Relaxed structures from a DFT study of the asymmetric 48.2° grain boundary (5 -7 1)/(-1 -1 1) (Σ15) in L12 Al3Li

They can include metastable forms and reference structures, such as a clean host or a free molecule. Learned potentials proposed many of the starting structures, and made any amorphous part.

A form of the boundary (204 Al and 68 Li atoms), relaxed in r2SCAN:
272
Lattice="9.8003 0 -0.0032 4.9001 14.1455 -0.0093 1.9051 -6.9459 32.1462" pbc="T T T"
Al 0 0 0
Al 4.9 0 0
Li 2.45 7.073 0
Al 7.35 7.073 0
Al 4.084 4.799 0.455
Li 8.982 4.805 0.46
Al 6.542 11.877 0.461
Al 11.436 11.88 0.472
Li 5.72 2.547 0.936
Al 10.618 2.545 0.923
Al 8.168 9.619 0.933
Al 13.067 9.622 0.937
Li 2.451 0.28 1.368
Al 7.353 0.275 1.391
Al 4.894 7.348 1.385
Al 9.798 7.351 1.378
Al 6.537 5.081 1.838
Al 11.437 5.084 1.811
Al 8.985 12.157 1.832
Li 13.888 12.152 1.844
Al 3.272 2.828 2.322
Al 8.17 2.825 2.34
Al 5.719 9.89 2.321
Li 10.612 9.901 2.341
Al 4.904 0.56 2.766
Al 9.805 0.551 2.753
Li 7.352 7.63 2.763
Al 12.243 7.631 2.76
Li 4.085 5.361 3.226
Al 8.981 5.363 3.241
Al 6.531 12.436 3.245
Al 11.428 12.425 3.261
Al 5.722 3.106 3.709
Li 10.631 3.105 3.683
Al 8.175 10.185 3.708
Al 13.074 10.178 3.72
Al 2.444 0.812 4.1
Li 7.353 0.813 4.137
Al 4.9 7.903 4.138
Al 9.787 7.905 4.151
Al 11.423 5.627 4.535
Al 6.538 5.631 4.591
Li 8.98 12.686 4.551
Al 13.903 12.689 4.582
Li 5.729 10.461 5.132
Al 3.261 3.41 5.154
Al 8.202 3.366 5.159
Al 10.627 10.466 5.193
Al 9.787 1.142 5.476
Al 4.892 1.166 5.484
Li 12.245 8.24 5.493
Al 7.343 8.251 5.521
Al 4.061 5.932 6.012
Al 1.568 -1.201 6.096
Al 6.492 -1.153 6.077
Li 8.944 5.871 6.056
Al 10.636 3.644 6.601
Li 5.751 3.686 6.597
Al 8.165 10.76 6.602
Al 13.085 10.761 6.58
Al 2.372 1.362 6.811
Al 7.28 1.367 6.847
Al 9.7 8.449 6.846
Al 4.866 8.46 6.862
Al 4.058 -0.782 7.115
Li 8.927 -0.795 7.113
Al 11.458 6.252 7.109
Al 6.498 6.325 7.204
Li 3.358 3.664 8.344
Li 10.704 10.743 8.273
Li 5.783 10.792 8.341
Li 8.276 3.657 8.358
Al 5.96 -0.654 9.041
Al 1.002 -0.641 9.046
Al 5.886 2.139 9.094
Al 10.78 2.152 9.114
Li 13.242 6.41 9.112
Li 8.283 9.245 9.137
Al 13.16 9.255 9.068
Al 8.375 0.794 9.241
Al 10.683 4.954 9.223
Al 8.343 6.428 9.15
Al 10.78 7.873 9.204
Al 3.455 0.823 9.253
Al 5.871 4.917 9.308
Al 5.815 7.842 9.319
Al 8.235 12.047 9.252
Al 13.19 12.012 9.259
Li 5.071 -2.081 11.41
Al 9.99 -2.041 11.433
Al 7.47 2.198 11.413
Al 9.904 3.562 11.44
Al 7.506 5.003 11.441
Al 12.371 4.976 11.432
Al 2.593 -0.636 11.475
Al 7.499 -0.649 11.479
Al 5.094 0.738 11.458
Li 9.953 0.769 11.504
Al 2.56 2.21 11.459
Li 4.996 3.552 11.481
Al 5.018 6.388 11.488
Li 9.936 6.435 11.486
Al 7.484 7.84 11.474
Al 12.411 7.822 11.455
Li 5.043 9.286 11.47
Al 9.948 9.259 11.462
Al 12.395 10.618 11.461
Al 7.499 10.665 11.47
Al 14.013 10.678 13.75
Li 1.774 -2.065 13.783
Al 6.674 -2.075 13.766
Al 4.227 -0.655 13.763
Al 9.133 -0.663 13.765
Li 6.68 0.77 13.777
Al 11.589 0.775 13.769
Al 4.217 2.171 13.773
Al 9.118 2.174 13.771
Al 6.659 3.592 13.758
Li 11.562 3.597 13.76
Al 4.209 4.999 13.777
Al 9.123 5.005 13.763
Li 6.671 6.417 13.764
Al 11.57 6.414 13.757
Al 9.126 7.847 13.762
Al 14.013 7.836 13.774
Al 6.664 9.243 13.785
Li 11.565 9.239 13.783
Al 9.118 10.665 13.758
Al 3.398 -2.073 16.07
Li 8.298 -2.069 16.065
Al 10.75 -0.652 16.074
Al 5.851 -0.649 16.073
Li 3.4 0.759 16.068
Al 8.301 0.763 16.079
Al 5.845 2.173 16.074
Al 10.745 2.175 16.072
Li 8.298 3.591 16.072
Al 13.198 3.591 16.068
Al 5.85 5.007 16.071
Al 10.75 5.009 16.069
Al 8.294 6.419 16.064
Li 13.195 6.423 16.075
Al 5.845 7.834 16.069
Al 10.744 7.831 16.07
Li 8.298 9.251 16.078
Al 13.197 9.255 16.073
Al 10.748 10.664 16.062
Al 15.648 10.664 16.059
Al 2.582 -3.496 18.393
Al 7.477 -3.482 18.385
Li 5.03 -2.057 18.36
Al 9.931 -2.061 18.358
Al 2.582 -0.654 18.369
Al 7.469 -0.665 18.381
Al 5.025 0.769 18.386
Li 9.924 0.765 18.379
Al 7.473 2.177 18.38
Al 12.386 2.183 18.366
Li 5.034 3.585 18.383
Al 9.936 3.59 18.385
Al 7.477 5.008 18.372
Al 12.378 5.012 18.37
Al 5.006 6.407 18.374
Li 9.916 6.412 18.366
Al 7.463 7.845 18.378
Al 12.368 7.837 18.38
Li 14.821 9.247 18.36
Al 9.921 9.257 18.377
Li 6.642 6.413 20.639
Al 9.097 -3.483 20.673
Al 4.2 -3.436 20.682
Al 6.647 -2.077 20.681
Li 11.552 -2.104 20.674
Al 9.111 -0.658 20.669
Al 4.184 -0.64 20.688
Li 6.659 0.747 20.657
Al 11.577 0.794 20.655
Al 4.224 2.206 20.711
Al 9.089 2.179 20.702
Al 6.691 3.62 20.703
Li 11.599 3.63 20.662
Al 9.125 4.984 20.73
Al 14.035 4.973 20.684
Al 11.501 6.444 20.685
Al 9.096 7.831 20.664
Al 14.002 7.818 20.668
Al 6.605 9.223 20.71
Li 11.525 9.263 20.733
Al 10.78 -0.66 22.824
Al 10.724 2.265 22.835
Al 8.36 -4.865 22.891
Al 3.405 -4.83 22.884
Al 5.815 -0.691 22.939
Al 5.912 2.228 22.92
Al 8.22 6.388 22.902
Al 13.14 6.359 22.89
Li 8.312 -2.063 23.006
Al 8.252 0.754 22.993
Li 13.153 0.772 23.028
Al 5.815 5.03 23.029
Al 10.709 5.043 23.049
Al 3.435 -2.073 23.075
Al 10.635 7.836 23.102
Al 15.594 7.823 23.097
Li 10.812 -3.61 23.802
Li 8.319 3.526 23.785
Li 13.237 3.518 23.799
Li 5.892 -3.561 23.87
Al 10.097 0.857 24.939
Al 5.137 0.93 25.034
Li 7.668 7.977 25.03
Al 12.537 7.964 25.028
Al 6.895 -1.267 25.297
Al 11.729 -1.278 25.281
Al 9.315 5.815 25.296
Al 14.223 5.82 25.332
Al 8.43 -3.578 25.541
Al 5.959 3.538 25.542
Li 10.844 3.496 25.546
Al 3.51 -3.579 25.563
Al 15.027 8.383 26.047
Li 7.651 1.311 26.087
Al 12.534 1.25 26.131
Al 10.103 8.335 26.066
Li 4.35 -1.058 26.65
Al 9.252 -1.069 26.622
Al 6.808 6.04 26.667
Al 11.703 6.016 26.659
Al 5.968 -3.284 26.95
Li 10.866 -3.279 27.011
Al 8.393 3.816 26.984
Al 13.334 3.772 26.989
Al 2.692 -5.507 27.561
Li 7.615 -5.504 27.592
Al 5.172 1.555 27.608
Al 10.057 1.552 27.552
Al 6.808 -0.723 27.992
Al 11.695 -0.721 28.005
Li 9.242 6.369 28.006
Al 14.151 6.37 28.043
Al 3.521 -2.996 28.423
Al 8.42 -3.003 28.435
Al 10.873 4.076 28.434
Li 5.964 4.077 28.46
Al 10.064 -5.254 28.898
Al 5.167 -5.243 28.882
Al 7.614 1.819 28.902
Li 12.51 1.821 28.917
Al 4.352 -0.449 29.383
Li 9.243 -0.448 29.38
Al 6.79 6.631 29.39
Al 11.691 6.622 29.377
Li 5.983 -2.719 29.802
Al 10.876 -2.708 29.822
Al 8.425 4.357 29.803
Al 13.323 4.354 29.821
Li 2.707 -4.97 30.299
Al 7.61 -4.975 30.311
Al 5.159 2.098 30.332
Al 10.058 2.101 30.305
Al 6.797 -0.169 30.765
Al 11.701 -0.166 30.758
Al 9.242 6.907 30.752
Li 14.144 6.902 30.775
Al 3.528 -2.44 31.206
Al 8.427 -2.437 31.21
Al 5.977 4.637 31.221
Li 10.875 4.635 31.207
Al 5.159 -4.698 31.671
Al 10.054 -4.695 31.682
Li 7.613 2.377 31.683
Al 12.511 2.383 31.688

A form of the boundary (204 Al and 68 Li atoms), relaxed in r2SCAN:
272
Lattice="9.8003 0 0.0019 4.9001 14.1455 -0.0099 2.0213 -6.882 32.1724" pbc="T T T"
Al 0 0 0
Al 4.9 0 0
Li 2.45 7.073 0
Al 7.35 7.073 0
Al 4.087 4.798 0.454
Li 8.981 4.805 0.46
Al 6.54 11.88 0.457
Al 11.435 11.878 0.47
Li 5.718 2.544 0.938
Al 10.621 2.549 0.924
Al 8.17 9.619 0.934
Al 13.066 9.623 0.932
Li 2.453 0.283 1.373
Al 7.351 0.269 1.39
Al 4.894 7.35 1.384
Al 9.797 7.355 1.38
Al 6.532 5.078 1.84
Al 11.437 5.088 1.811
Al 8.991 12.158 1.831
Li 13.888 12.151 1.828
Al 3.275 2.833 2.327
Al 8.166 2.825 2.334
Al 5.717 9.893 2.32
Li 10.619 9.907 2.354
Al 4.907 0.562 2.772
Al 9.813 0.552 2.758
Li 7.346 7.631 2.76
Al 12.242 7.637 2.764
Li 4.083 5.36 3.225
Al 8.976 5.368 3.234
Al 6.543 12.435 3.241
Al 11.429 12.422 3.269
Al 5.716 3.099 3.722
Li 10.634 3.12 3.67
Al 8.175 10.189 3.71
Al 13.067 10.179 3.737
Al 2.452 0.815 4.113
Li 7.348 0.817 4.123
Al 4.895 7.899 4.135
Al 9.784 7.904 4.148
Al 11.423 5.632 4.539
Al 13.911 12.683 4.537
Al 6.533 5.63 4.589
Li 9.001 12.689 4.553
Li 5.729 10.442 5.117
Al 3.263 3.413 5.167
Al 8.205 3.359 5.152
Al 10.632 10.469 5.223
Al 4.882 1.165 5.525
Al 9.801 1.156 5.473
Al 7.338 8.237 5.503
Li 12.238 8.239 5.498
Al 1.619 -1.213 6.027
Al 4.057 5.935 6.004
Li 8.937 5.865 6.042
Al 6.483 -1.147 6.102
Li 5.767 3.695 6.621
Al 10.645 3.655 6.597
Al 8.161 10.727 6.635
Al 13.096 10.755 6.608
Al 2.372 1.352 6.841
Al 7.311 1.358 6.852
Al 9.669 8.429 6.866
Al 4.868 8.455 6.863
Al 4.049 -0.812 7.148
Al 8.993 -0.816 7.138
Al 11.439 6.263 7.115
Al 6.495 6.328 7.205
Li 10.726 10.768 8.282
Li 8.351 3.642 8.382
Li 3.393 3.687 8.358
Li 5.827 10.781 8.405
Li 3.557 6.467 9.045
Al 1.104 -0.609 9.073
Al 5.952 -0.579 9.073
Al 5.989 2.162 9.124
Al 10.835 2.182 9.132
Al 8.414 6.451 9.121
Al 13.204 9.293 9.089
Al 10.742 4.965 9.244
Al 10.838 7.902 9.218
Al 8.367 9.296 9.182
Li 3.496 0.815 9.281
Al 8.448 0.812 9.261
Al 5.963 4.927 9.315
Al 5.942 7.964 9.293
Al 8.291 12.04 9.3
Li 13.208 12.054 9.307
Li 5.152 -2.034 11.43
Al 10.035 -2.008 11.435
Al 7.54 2.231 11.447
Al 12.446 5.013 11.43
Al 2.662 -0.613 11.512
Al 7.548 -0.632 11.47
Al 5.125 0.792 11.467
Li 10.021 0.786 11.508
Al 2.628 2.237 11.458
Li 5.053 3.588 11.486
Al 9.973 3.592 11.467
Al 7.576 5.038 11.452
Al 5.103 6.434 11.465
Li 10.007 6.454 11.499
Al 12.473 7.845 11.461
Al 7.558 7.855 11.51
Li 5.081 9.318 11.474
Al 10.013 9.29 11.47
Al 7.542 10.687 11.505
Al 12.463 10.656 11.475
Li 1.824 -2.027 13.799
Al 6.73 -2.046 13.789
Al 4.288 -0.63 13.78
Al 9.188 -0.631 13.773
Li 6.732 0.786 13.77
Al 11.645 0.808 13.783
Al 4.28 2.202 13.793
Al 9.176 2.2 13.786
Al 6.725 3.615 13.767
Li 11.63 3.626 13.763
Al 4.279 5.022 13.779
Al 9.193 5.037 13.782
Li 6.735 6.435 13.785
Al 11.643 6.444 13.76
Al 9.199 7.874 13.78
Al 14.088 7.862 13.778
Al 6.73 9.27 13.795
Li 11.647 9.27 13.79
Al 9.181 10.693 13.763
Al 14.079 10.703 13.761
Al 3.46 -2.044 16.092
Li 8.362 -2.041 16.083
Al 5.912 -0.627 16.082
Al 10.813 -0.622 16.079
Li 3.46 0.789 16.09
Al 8.361 0.789 16.082
Al 5.909 2.201 16.086
Al 10.812 2.208 16.077
Al 3.464 3.619 16.083
Li 8.364 3.619 16.083
Al 5.915 5.031 16.089
Al 10.818 5.038 16.08
Al 8.367 6.45 16.084
Li 13.267 6.45 16.077
Al 5.915 7.861 16.088
Al 10.816 7.866 16.085
Li 8.366 9.28 16.084
Al 13.268 9.283 16.074
Al 5.914 10.692 16.074
Al 10.814 10.692 16.074
Al 2.649 -3.464 18.406
Al 7.547 -3.454 18.404
Li 5.081 -2.031 18.377
Al 9.998 -2.031 18.371
Al 2.64 -0.623 18.389
Al 7.528 -0.635 18.386
Al 5.085 0.795 18.407
Li 9.993 0.804 18.381
Al 7.535 2.202 18.385
Al 12.449 2.217 18.388
Li 5.097 3.613 18.403
Al 10.003 3.624 18.399
Al 7.551 5.039 18.38
Al 12.447 5.037 18.374
Al 5.083 6.431 18.384
Li 9.996 6.453 18.396
Al 7.54 7.87 18.394
Al 12.44 7.869 18.387
Al 9.998 9.285 18.378
Li 14.903 9.266 18.368
Al 4.265 -3.417 20.692
Al 9.186 -3.448 20.662
Al 6.715 -2.051 20.697
Li 11.646 -2.079 20.692
Al 4.255 -0.606 20.706
Al 9.169 -0.616 20.656
Li 6.721 0.785 20.668
Al 11.625 0.805 20.702
Al 4.282 2.226 20.737
Al 9.152 2.201 20.715
Al 6.754 3.647 20.699
Li 11.674 3.651 20.681
Al 9.188 5.008 20.72
Al 14.099 5.002 20.708
Al 11.603 6.447 20.7
Li 6.707 6.453 20.659
Al 9.179 7.871 20.696
Al 14.065 7.852 20.655
Al 6.693 9.247 20.732
Li 11.575 9.273 20.737
Li 3.52 -4.815 22.859
Al 8.437 -4.801 22.867
Al 5.89 -0.663 22.949
Al 10.786 -0.725 22.873
Al 5.986 2.274 22.923
Al 10.765 2.312 22.851
Al 8.28 6.427 22.906
Li 13.232 6.424 22.886
Al 8.361 -2.057 22.985
Al 8.313 0.788 23.046
Al 5.893 5.057 23.035
Al 10.738 5.077 23.042
Al 3.523 -2.054 23.078
Li 13.171 0.772 23.121
Al 10.775 7.818 23.094
Al 15.624 7.848 23.094
Li 10.901 -3.542 23.762
Li 8.377 3.597 23.785
Li 13.335 3.552 23.809
Li 6.001 -3.529 23.884
Al 10.233 0.911 24.961
Al 7.735 8.055 25.029
Al 12.679 8.051 25.019
Al 5.289 0.976 25.051
Al 7.059 -1.19 25.3
Al 11.859 -1.216 25.304
Al 9.417 5.881 25.315
Al 14.356 5.887 25.325
Al 8.566 -3.488 25.532
Li 10.961 3.544 25.545
Al 3.632 -3.516 25.558
Al 6.083 3.584 25.57
Li 7.791 1.374 26.125
Al 10.244 8.386 26.065
Al 15.109 8.452 26.14
Al 12.671 1.304 26.163
Al 11.846 6.074 26.641
Li 4.49 -1 26.669
Al 9.389 -0.998 26.663
Al 6.926 6.083 26.694
Al 6.096 -3.23 26.944
Li 10.999 -3.203 27.05
Al 13.464 3.826 27
Al 8.522 3.88 27.015
Li 7.726 -5.45 27.613
Al 2.817 -5.444 27.63
Al 5.305 1.607 27.628
Al 10.194 1.609 27.577
Al 6.943 -0.665 28.018
Al 11.833 -0.66 28.032
Li 9.38 6.422 28.043
Al 14.276 6.424 28.053
Al 3.661 -2.94 28.43
Al 11.011 4.14 28.445
Al 8.553 -2.95 28.457
Li 6.094 4.119 28.497
Al 5.299 -5.183 28.898
Al 10.184 -5.197 28.926
Al 7.752 1.871 28.933
Li 12.645 1.878 28.942
Al 4.486 -0.398 29.403
Li 9.382 -0.392 29.407
Al 6.915 6.687 29.409
Al 11.821 6.677 29.394
Li 6.109 -2.668 29.812
Al 11.011 -2.654 29.847
Al 8.561 4.414 29.832
Al 13.453 4.406 29.84
Li 2.84 -4.912 30.338
Al 7.737 -4.919 30.336
Al 10.196 2.161 30.327
Al 5.291 2.151 30.356
Al 6.93 -0.116 30.787
Al 11.834 -0.111 30.783
Al 9.376 6.97 30.777
Li 14.275 6.956 30.794
Al 3.662 -2.384 31.234
Al 8.558 -2.38 31.233
Al 6.107 4.69 31.243
Li 11.01 4.695 31.229
Al 5.293 -4.639 31.697
Al 10.187 -4.641 31.71
Li 7.746 2.434 31.707
Al 12.641 2.441 31.713

A form of the boundary (195 Al and 65 Li atoms), relaxed in r2SCAN:
260
Lattice="9.8003 0 -0.0057 4.9001 14.1455 0.0028 2.0339 5.6713 30.8419" pbc="T T T"
Al 5.719 5.942 0.231
Li 10.625 5.946 0.233
Al 13.061 13.019 0.246
Al 8.158 13.019 0.255
Al 2.457 3.666 0.685
Li 7.354 3.664 0.669
Al 4.885 10.756 0.711
Al 9.784 10.755 0.715
Li 4.097 1.404 1.133
Al 8.994 1.401 1.123
Al 6.527 8.492 1.137
Al 11.433 8.486 1.154
Al 3.27 6.224 1.638
Al 8.176 6.227 1.628
Al 10.619 13.301 1.637
Li 5.715 13.307 1.675
Al 4.916 3.951 2.058
Al 9.81 3.956 2.053
Al 7.337 11.037 2.102
Li 12.237 11.038 2.093
Al 6.541 1.689 2.548
Li 8.977 8.772 2.536
Al 1.636 1.679 2.564
Al 4.066 8.774 2.562
Li 5.728 6.519 2.98
Al 10.621 6.514 3.01
Al 8.166 13.58 3.044
Al 13.063 13.579 3.016
Li 2.462 4.234 3.41
Al 7.347 4.205 3.397
Al 4.877 11.311 3.486
Al 9.788 11.315 3.471
Li 8.987 1.931 3.835
Al 4.115 1.944 3.863
Al 6.505 9.027 3.879
Al 11.425 9.039 3.916
Al 8.165 6.813 4.445
Li 10.633 13.858 4.44
Al 3.298 6.769 4.474
Al 5.72 13.872 4.547
Al 4.914 4.573 4.773
Al 9.79 4.559 4.76
Al 12.241 11.644 4.858
Li 7.328 11.668 4.878
Al 1.605 2.269 5.312
Al 8.934 9.348 5.294
Al 6.526 2.211 5.384
Li 4.012 9.265 5.411
Al 5.731 7.045 5.88
Li 10.633 7.092 5.897
Al 13.075 14.133 5.941
Al 8.207 14.219 5.948
Al 7.299 4.783 6.113
Al 2.371 4.772 6.16
Al 4.797 11.822 6.231
Al 9.778 11.885 6.208
Al 8.997 2.61 6.424
Al 6.525 9.66 6.45
Al 4.075 2.661 6.462
Al 11.333 9.711 6.538
Li 3.375 7.075 7.638
Li 8.263 7.128 7.6
Li 5.836 14.205 7.609
Li 10.817 14.214 7.713
Li 8.599 9.945 8.186
Al 5.991 2.803 8.422
Al 3.486 9.895 8.432
Li 1.082 2.801 8.452
Al 8.401 4.285 8.537
Al 5.928 5.621 8.454
Al 10.8 5.622 8.465
Al 5.712 8.351 8.514
Al 8.42 12.735 8.454
Al 13.294 12.733 8.48
Al 3.518 4.264 8.587
Li 5.968 11.301 8.592
Al 10.917 11.436 8.63
Al 8.416 15.468 8.63
Al 13.236 15.508 8.618
Al 10.879 8.343 8.714
Li 7.558 8.509 10.722
Al 2.662 2.806 10.81
Li 7.559 2.839 10.844
Al 5.114 4.227 10.825
Al 10.017 4.224 10.798
Li 2.638 5.677 10.803
Al 7.55 5.663 10.786
Al 5.101 7.049 10.803
Al 12.514 8.51 10.825
Al 5.116 9.913 10.804
Al 9.988 9.935 10.786
Al 7.575 11.339 10.777
Al 5.082 12.764 10.794
Al 9.988 12.799 10.806
Li 7.511 14.134 10.816
Al 12.419 14.124 10.817
Al 14.895 15.542 10.785
Al 10.033 15.578 10.79
Al 9.958 7.025 10.856
Li 12.476 11.327 10.853
Li 4.28 2.833 13.125
Al 9.19 2.826 13.107
Al 1.832 4.257 13.117
Al 6.746 4.263 13.118
Li 9.18 5.649 13.144
Al 4.282 5.658 13.128
Al 6.727 7.086 13.078
Al 11.619 7.093 13.104
Li 4.279 8.505 13.132
Al 9.17 8.494 13.112
Al 6.728 9.909 13.114
Al 11.617 9.904 13.096
Al 4.292 11.336 13.108
Li 9.169 11.334 13.113
Al 6.73 12.725 13.111
Al 11.612 12.735 13.128
Al 9.164 14.162 13.114
Li 14.072 14.151 13.102
Al 6.728 15.562 13.126
Al 11.627 15.571 13.132
Al 5.908 2.842 15.42
Li 10.808 2.842 15.415
Al 3.461 4.258 15.428
Al 8.357 4.252 15.426
Li 5.919 5.677 15.407
Al 10.823 5.673 15.421
Al 3.465 7.084 15.429
Al 8.361 7.082 15.428
Al 5.914 8.5 15.419
Li 10.814 8.505 15.406
Al 8.358 9.915 15.42
Al 13.258 9.915 15.415
Li 5.902 11.324 15.435
Al 10.802 11.329 15.422
Al 8.355 12.747 15.413
Al 13.251 12.745 15.412
Al 5.894 14.156 15.42
Li 10.797 14.152 15.434
Al 8.36 15.577 15.415
Al 13.255 15.571 15.413
Al 5.089 4.258 17.709
Al 9.988 4.267 17.714
Li 2.645 5.678 17.739
Al 7.553 5.667 17.727
Al 5.105 7.094 17.713
Al 9.987 7.105 17.729
Li 7.548 8.495 17.728
Al 12.425 8.493 17.732
Al 5.099 9.925 17.745
Al 9.988 9.92 17.727
Al 7.546 11.335 17.729
Li 12.438 11.324 17.708
Al 5.097 12.736 17.737
Li 7.537 14.18 17.697
Al 12.435 14.171 17.713
Al 9.97 15.567 17.723
Al 14.885 15.572 17.723
Al 7.526 17.003 17.733
Li 12.436 16.996 17.716
Al 9.99 12.744 17.763
Al 4.298 5.705 20.024
Li 9.206 5.695 20.025
Al 6.729 7.03 20.035
Al 11.634 7.065 20.047
Li 4.24 8.502 19.988
Al 11.601 9.916 20.037
Al 4.202 11.319 20.016
Al 6.758 12.804 19.985
Al 11.615 12.78 20.038
Li 14.078 14.152 20.038
Al 6.699 15.605 20.043
Al 11.603 15.602 20.016
Li 9.158 16.99 19.997
Al 14.055 17.023 20.03
Al 1.821 4.287 20.056
Al 6.683 4.251 20.051
Al 9.142 8.49 20.064
Al 6.729 9.894 20.055
Li 9.159 11.32 20.119
Al 9.167 14.166 20.055
Al 5.837 11.486 22.127
Al 3.48 4.322 22.223
Al 8.301 4.362 22.211
Al 5.799 8.393 22.211
Li 10.749 8.528 22.249
Al 11.005 11.478 22.327
Al 8.316 15.545 22.304
Al 13.199 15.565 22.254
Al 3.422 7.096 22.361
Al 8.297 7.094 22.387
Al 13.231 9.934 22.409
Al 5.916 14.207 22.376
Al 10.788 14.208 22.387
Al 10.725 17.026 22.419
Li 15.634 17.028 22.389
Li 8.118 9.884 22.655
Li 5.9 5.615 23.127
Li 10.88 5.624 23.232
Li 8.453 12.701 23.24
Li 13.341 12.754 23.203
Al 5.383 10.118 24.302
Al 10.192 10.169 24.391
Al 7.719 17.219 24.417
Al 12.641 17.169 24.379
Al 6.939 7.944 24.633
Al 11.919 8.007 24.609
Al 9.418 15.046 24.728
Al 14.345 15.057 24.681
Al 8.51 5.61 24.893
Al 3.642 5.696 24.9
Li 6.084 12.737 24.944
Al 10.985 12.784 24.961
Li 12.704 10.564 25.43
Al 7.782 10.481 25.547
Al 10.19 17.618 25.457
Al 15.112 17.56 25.529
Al 4.476 8.185 25.983
Li 9.388 8.162 25.963
Al 6.926 15.27 26.081
Al 11.803 15.256 26.068
Al 10.997 5.957 26.294
Li 6.083 5.971 26.401
Al 8.552 13.016 26.396
Al 13.419 13.06 26.367
Al 5.292 10.79 26.925
Al 10.211 10.802 26.962
Li 7.73 17.898 27.006
Al 12.602 17.885 26.978
Al 6.929 8.514 27.37
Al 11.84 8.518 27.354
Al 9.369 15.624 27.444
Li 14.254 15.595 27.431
Al 8.551 6.249 27.797
Al 3.654 6.25 27.824
Al 6.095 13.315 27.831
Li 10.988 13.31 27.861
Li 7.74 11.057 28.305
Al 12.651 11.055 28.279
Al 10.175 18.14 28.292
Al 15.081 18.15 28.277
Li 4.48 8.791 28.748
Al 9.379 8.792 28.739
Al 6.907 15.873 28.788
Al 11.801 15.878 28.783
Al 6.097 6.528 29.204
Li 11.002 6.522 29.166
Al 8.54 13.602 29.213
Al 13.447 13.605 29.203
Al 5.283 11.343 29.686
Al 10.189 11.337 29.704
Al 7.722 18.428 29.718
Li 12.619 18.425 29.707
Al 6.933 9.074 30.126
Al 11.832 9.073 30.129
Li 9.363 16.165 30.172
Al 14.26 16.164 30.156
Al 3.656 6.81 30.595
Al 8.558 6.81 30.586
Li 6.092 13.883 30.608
Al 10.998 13.887 30.61
